Relaxed point defects in CdSiPt (Pnma)

Each is one defect in a periodic cell, named by the atoms that it adds and removes. Nearby atoms may have rearranged, and its site needn't be the most stable one. Unless it was free, the lattice is the bulk crystal's, which may come from another functional.

One Pt vacancy (Cd16Pt15Si16), relaxed in r2SCAN:
47
Lattice="-6.6518 -7.7114 0 6.6518 -7.7114 0 6.6518 0 7.8718" pbc="T T T"
Si 0.959 -14.459 0.447
Si 0.983 -10.605 0.421
Si 0.634 -6.747 0.395
Si 0.983 -2.89 0.421
Pt -1.361 -10.53 1.132
Pt 5.236 -6.747 1.102
Pt -1.361 -2.965 1.132
Cd 3.209 -12.568 1.213
Cd 3.105 -8.672 1.193
Cd -3.442 -8.638 1.213
Cd 3.105 -4.823 1.193
Cd -0.373 -8.457 2.633
Cd -0.373 -5.038 2.633
Cd -0.174 -12.53 2.7
Cd 6.478 -8.677 2.7
Pt 1.98 -14.459 2.789
Pt 1.913 -10.583 2.842
Pt 1.843 -6.747 2.823
Pt 1.913 -2.912 2.842
Si 4.224 -6.747 3.448
Si 4.272 -10.588 3.479
Si 4.272 -2.907 3.479
Si -2.443 -6.747 3.719
Si 2.322 -12.507 4.37
Si 2.307 -8.657 4.353
Si 8.973 -8.699 4.37
Si 2.307 -4.838 4.353
Pt 4.681 -8.652 4.987
Pt 4.681 -4.843 4.987
Pt 4.667 -12.467 5.087
Cd 6.796 -10.621 5.138
Cd 6.852 -6.747 5.104
Cd 6.796 -2.873 5.138
Pt 4.667 -1.028 5.087
Cd 0.126 -6.747 5.17
Cd 3.5 -10.54 6.688
Pt 8.075 -8.714 6.704
Cd 3.609 -6.747 6.73
Cd 10.112 -6.747 6.696
Pt 8.075 -4.781 6.704
Cd 3.5 -2.955 6.688
Pt 8.031 -12.565 6.775
Pt 1.379 -8.641 6.775
Si 5.755 -8.636 7.436
Si 5.755 -4.859 7.436
Si 5.672 -12.504 7.466
Si 5.672 -0.991 7.466
